Relaxed structures from a DFT study of CH3C(CH3)NH adsorbed on Mo(110)

They can include metastable forms and reference structures, such as a clean host or a free molecule. Learned potentials proposed many of the starting structures, and made any amorphous part.

A slab (C3H7Mo64N), relaxed in rev-vdW-DF2 with the first 32 atoms held:
75
Lattice="10.9074 0 0 -3.6358 10.2836 0 0 0 25" pbc="T T F"
Mo 0 0 6
Mo 2.727 0 6
Mo 5.454 0 6
Mo 8.181 0 6
Mo -0.909 2.571 6
Mo 1.818 2.571 6
Mo 4.545 2.571 6
Mo 7.272 2.571 6
Mo -1.818 5.142 6
Mo 0.909 5.142 6
Mo 3.636 5.142 6
Mo 6.363 5.142 6
Mo -2.727 7.713 6
Mo 0 7.713 6
Mo 2.727 7.713 6
Mo 5.454 7.713 6
Mo 0.909 1.285 8.226
Mo 3.636 1.285 8.226
Mo 6.363 1.285 8.226
Mo 9.089 1.285 8.226
Mo 0 3.856 8.226
Mo 2.727 3.856 8.226
Mo 5.454 3.856 8.226
Mo 8.181 3.856 8.226
Mo -0.909 6.427 8.226
Mo 1.818 6.427 8.226
Mo 4.545 6.427 8.226
Mo 7.272 6.427 8.226
Mo -1.818 8.998 8.226
Mo 0.909 8.998 8.226
Mo 3.636 8.998 8.226
Mo 6.363 8.998 8.226
Mo 3.64 5.139 10.442
Mo 8.184 0.016 10.456
Mo -0.904 2.569 10.47
Mo 1.819 2.57 10.454
Mo 4.558 2.566 10.458
Mo 7.272 2.579 10.455
Mo 0.912 5.141 10.472
Mo 6.362 5.147 10.46
Mo 9.088 5.138 10.467
Mo -0.013 7.713 10.458
Mo 2.719 7.715 10.473
Mo 5.438 7.722 10.471
Mo 8.179 7.712 10.459
Mo -3.63 10.281 10.452
Mo -0.907 10.276 10.458
Mo 1.839 10.271 10.489
Mo 0.912 1.28 12.606
Mo 3.595 1.289 12.566
Mo 9.132 1.287 12.579
Mo 2.735 3.849 12.608
Mo -0.005 3.854 12.608
Mo 5.443 3.884 12.566
Mo 8.186 3.862 12.599
Mo -0.923 6.433 12.606
Mo 1.832 6.361 12.559
Mo 4.548 6.413 12.6
Mo 7.282 6.415 12.605
Mo -1.801 8.989 12.613
Mo 6.373 8.996 12.58
Mo 6.399 1.253 12.696
Mo 0.859 9.045 12.675
Mo 3.635 8.97 12.729
H 5.488 1.832 14.363
N 2.2 8.953 14.36
C 2.997 10.101 14.701
H 2.289 8.17 15.018
C 5.877 1.053 15.144
H 4.722 8.904 15.338
H 4.928 0.773 15.63
H 8.474 0.349 15.738
C 4.143 9.785 15.66
H 6.488 1.671 15.815
H 3.737 9.57 16.669

A slab (C3H7Mo64N), relaxed in rev-vdW-DF2 with the first 32 atoms held:
75
Lattice="10.9074 0 0 -3.6358 10.2836 0 0 0 25" pbc="T T F"
Mo 0 0 6
Mo 2.727 0 6
Mo 5.454 0 6
Mo 8.181 0 6
Mo -0.909 2.571 6
Mo 1.818 2.571 6
Mo 4.545 2.571 6
Mo 7.272 2.571 6
Mo -1.818 5.142 6
Mo 0.909 5.142 6
Mo 3.636 5.142 6
Mo 6.363 5.142 6
Mo -2.727 7.713 6
Mo 0 7.713 6
Mo 2.727 7.713 6
Mo 5.454 7.713 6
Mo 0.909 1.285 8.226
Mo 3.636 1.285 8.226
Mo 6.363 1.285 8.226
Mo 9.089 1.285 8.226
Mo 0 3.856 8.226
Mo 2.727 3.856 8.226
Mo 5.454 3.856 8.226
Mo 8.181 3.856 8.226
Mo -0.909 6.427 8.226
Mo 1.818 6.427 8.226
Mo 4.545 6.427 8.226
Mo 7.272 6.427 8.226
Mo -1.818 8.998 8.226
Mo 0.909 8.998 8.226
Mo 3.636 8.998 8.226
Mo 6.363 8.998 8.226
Mo 5.481 0.029 10.421
Mo 9.07 5.123 10.444
Mo -0.903 2.559 10.459
Mo 1.818 2.567 10.451
Mo 4.543 2.581 10.461
Mo 7.275 2.578 10.464
Mo 6.351 5.143 10.457
Mo 0.895 5.154 10.471
Mo 3.614 5.156 10.471
Mo -2.716 7.705 10.48
Mo 0 7.707 10.483
Mo 2.717 7.719 10.475
Mo 5.454 7.712 10.456
Mo -3.621 10.266 10.466
Mo -0.896 10.274 10.472
Mo 4.552 10.276 10.464
Mo 0.948 1.252 12.608
Mo 3.631 1.339 12.586
Mo 6.377 1.284 12.593
Mo 9.094 1.278 12.6
Mo 0.005 3.8 12.584
Mo 8.153 3.839 12.582
Mo 2.698 3.866 12.594
Mo 5.458 3.853 12.603
Mo 4.53 6.436 12.581
Mo 7.227 6.425 12.578
Mo 3.634 9.005 12.593
Mo 6.394 8.984 12.606
Mo 0.969 9.077 12.599
Mo -0.954 6.304 12.661
Mo 1.766 6.436 12.729
Mo -1.79 9.003 12.692
N -0.257 8.518 14.244
C 0.193 7.145 14.517
H -1.807 6.078 14.598
H 2.405 6.551 14.72
H -0.34 9.102 15.091
C -0.894 6.334 15.227
C 1.523 7.034 15.268
H 1.904 8.026 15.55
H -0.514 5.383 15.62
H -1.339 6.94 16.038
H 1.427 6.399 16.162

A slab (C3H7Mo64N), relaxed in rev-vdW-DF2 with the first 32 atoms held:
75
Lattice="10.9074 0 0 -3.6358 10.2836 0 0 0 25" pbc="T T F"
Mo 0 0 6
Mo 2.727 0 6
Mo 5.454 0 6
Mo 8.181 0 6
Mo -0.909 2.571 6
Mo 1.818 2.571 6
Mo 4.545 2.571 6
Mo 7.272 2.571 6
Mo -1.818 5.142 6
Mo 0.909 5.142 6
Mo 3.636 5.142 6
Mo 6.363 5.142 6
Mo -2.727 7.713 6
Mo 0 7.713 6
Mo 2.727 7.713 6
Mo 5.454 7.713 6
Mo 0.909 1.285 8.226
Mo 3.636 1.285 8.226
Mo 6.363 1.285 8.226
Mo 9.089 1.285 8.226
Mo 0 3.856 8.226
Mo 2.727 3.856 8.226
Mo 5.454 3.856 8.226
Mo 8.181 3.856 8.226
Mo -0.909 6.427 8.226
Mo 1.818 6.427 8.226
Mo 4.545 6.427 8.226
Mo 7.272 6.427 8.226
Mo -1.818 8.998 8.226
Mo 0.909 8.998 8.226
Mo 3.636 8.998 8.226
Mo 6.363 8.998 8.226
Mo 7.254 2.535 10.421
Mo 0.012 7.738 10.443
Mo 0.001 0 10.457
Mo 2.722 0.011 10.457
Mo 1.797 2.587 10.471
Mo 4.535 2.57 10.461
Mo 9.989 2.578 10.475
Mo -1.812 5.144 10.484
Mo 3.64 5.143 10.451
Mo 6.376 5.132 10.472
Mo 0.893 5.151 10.471
Mo -2.716 7.705 10.48
Mo 2.74 7.711 10.459
Mo 5.475 7.704 10.466
Mo 1.813 10.278 10.464
Mo 4.554 10.279 10.464
Mo 0.896 1.296 12.581
Mo 3.64 1.282 12.603
Mo 6.369 1.272 12.594
Mo 9.082 1.285 12.593
Mo 5.402 3.843 12.586
Mo 8.126 3.773 12.599
Mo 2.709 3.881 12.594
Mo 1.872 6.441 12.584
Mo 4.589 6.401 12.608
Mo -1.831 9.041 12.578
Mo 0.917 9.03 12.582
Mo 3.644 8.996 12.6
Mo 6.387 8.973 12.606
Mo -0.025 3.902 12.729
Mo 7.276 6.399 12.692
Mo -0.807 6.511 12.661
N 8.244 5.116 14.243
C -1.219 5.153 14.517
H -0.887 7.394 14.598
H 0.066 3.254 14.716
H 7.666 5 15.09
C -0.822 6.45 15.228
C -0.669 3.937 15.269
H 9.429 3.256 15.567
H 0.2 6.412 15.624
H -1.545 6.665 16.038
H -0.086 4.242 16.152

A slab (C3H7Mo64N), relaxed in rev-vdW-DF2 with the first 32 atoms held:
75
Lattice="10.9074 0 0 -3.6358 10.2836 0 0 0 25" pbc="T T F"
Mo 0 0 6
Mo 2.727 0 6
Mo 5.454 0 6
Mo 8.181 0 6
Mo -0.909 2.571 6
Mo 1.818 2.571 6
Mo 4.545 2.571 6
Mo 7.272 2.571 6
Mo -1.818 5.142 6
Mo 0.909 5.142 6
Mo 3.636 5.142 6
Mo 6.363 5.142 6
Mo -2.727 7.713 6
Mo 0 7.713 6
Mo 2.727 7.713 6
Mo 5.454 7.713 6
Mo 0.909 1.285 8.226
Mo 3.636 1.285 8.226
Mo 6.363 1.285 8.226
Mo 9.089 1.285 8.226
Mo 0 3.856 8.226
Mo 2.727 3.856 8.226
Mo 5.454 3.856 8.226
Mo 8.181 3.856 8.226
Mo -0.909 6.427 8.226
Mo 1.818 6.427 8.226
Mo 4.545 6.427 8.226
Mo 7.272 6.427 8.226
Mo -1.818 8.998 8.226
Mo 0.909 8.998 8.226
Mo 3.636 8.998 8.226
Mo 6.363 8.998 8.226
Mo 8.205 0.02 10.431
Mo 0.894 5.123 10.441
Mo -0.907 2.575 10.464
Mo 1.822 2.56 10.455
Mo 4.543 2.568 10.45
Mo 7.269 2.578 10.464
Mo 9.079 5.141 10.461
Mo 3.627 5.158 10.479
Mo 6.346 5.153 10.467
Mo -2.727 7.713 10.455
Mo 0.012 7.701 10.486
Mo 2.722 7.712 10.48
Mo 5.451 7.718 10.466
Mo -3.629 10.278 10.461
Mo -0.898 10.268 10.462
Mo 1.827 10.276 10.47
Mo 0.914 1.276 12.595
Mo 3.671 1.258 12.607
Mo 6.358 1.34 12.582
Mo 9.103 1.282 12.593
Mo -0.023 3.839 12.585
Mo 2.727 3.813 12.591
Mo 5.427 3.865 12.599
Mo 8.186 3.853 12.602
Mo -0.953 6.423 12.571
Mo 7.232 6.431 12.594
Mo -1.794 8.984 12.606
Mo 3.683 9.049 12.601
Mo 6.354 8.993 12.592
Mo 1.809 6.305 12.703
Mo 4.496 6.407 12.677
Mo 0.915 9.018 12.682
N 2.414 8.598 14.251
H 0.886 6.081 14.536
C 2.868 7.238 14.576
H 2.35 9.217 15.073
C 1.748 6.417 15.216
H 4.868 7.906 15.214
C 4.065 7.229 15.537
H 2.128 5.503 15.69
H 4.487 6.218 15.656
H 1.204 7.042 15.948
H 3.722 7.564 16.538

A slab (C3H7Mo64N), relaxed in rev-vdW-DF2 with the first 32 atoms held:
75
Lattice="10.9074 0 0 -3.6358 10.2836 0 0 0 25" pbc="T T F"
Mo 0 0 6
Mo 2.727 0 6
Mo 5.454 0 6
Mo 8.181 0 6
Mo -0.909 2.571 6
Mo 1.818 2.571 6
Mo 4.545 2.571 6
Mo 7.272 2.571 6
Mo -1.818 5.142 6
Mo 0.909 5.142 6
Mo 3.636 5.142 6
Mo 6.363 5.142 6
Mo -2.727 7.713 6
Mo 0 7.713 6
Mo 2.727 7.713 6
Mo 5.454 7.713 6
Mo 0.909 1.285 8.226
Mo 3.636 1.285 8.226
Mo 6.363 1.285 8.226
Mo 9.089 1.285 8.226
Mo 0 3.856 8.226
Mo 2.727 3.856 8.226
Mo 5.454 3.856 8.226
Mo 8.181 3.856 8.226
Mo -0.909 6.427 8.226
Mo 1.818 6.427 8.226
Mo 4.545 6.427 8.226
Mo 7.272 6.427 8.226
Mo -1.818 8.998 8.226
Mo 0.909 8.998 8.226
Mo 3.636 8.998 8.226
Mo 6.363 8.998 8.226
Mo 2.748 0.032 10.414
Mo 6.355 5.114 10.434
Mo 5.46 0 10.461
Mo -0.908 2.569 10.461
Mo 1.816 2.574 10.462
Mo 4.548 2.575 10.464
Mo 7.276 2.569 10.464
Mo 3.631 5.14 10.465
Mo 9.08 5.146 10.476
Mo 0.894 5.153 10.464
Mo -0.014 7.726 10.471
Mo 2.729 7.714 10.451
Mo 5.467 7.703 10.471
Mo 8.177 7.713 10.489
Mo -3.62 10.279 10.475
Mo 4.557 10.28 10.458
Mo 0.91 1.28 12.596
Mo 3.634 1.295 12.586
Mo 6.368 1.286 12.596
Mo 9.108 1.263 12.598
Mo 2.731 3.846 12.597
Mo 5.465 3.847 12.6
Mo -0.011 3.858 12.596
Mo 8.164 3.869 12.6
Mo 1.812 6.441 12.598
Mo 4.504 6.408 12.583
Mo 7.261 6.404 12.642
Mo 0.909 9.009 12.591
Mo 3.661 8.975 12.597
Mo -0.865 6.394 12.669
Mo -1.761 9.014 12.656
Mo 6.319 8.983 12.676
N 7.24 7.832 14.269
H -1.43 6.209 14.707
C -2.327 8.275 14.696
H 6.597 7.66 15.062
C -1.53 7.145 15.334
H -3.029 10.264 15.304
H -0.529 7.471 15.647
C -2.416 9.435 15.692
H -1.419 9.828 15.938
H -2.062 6.739 16.221
H -2.887 9.084 16.636
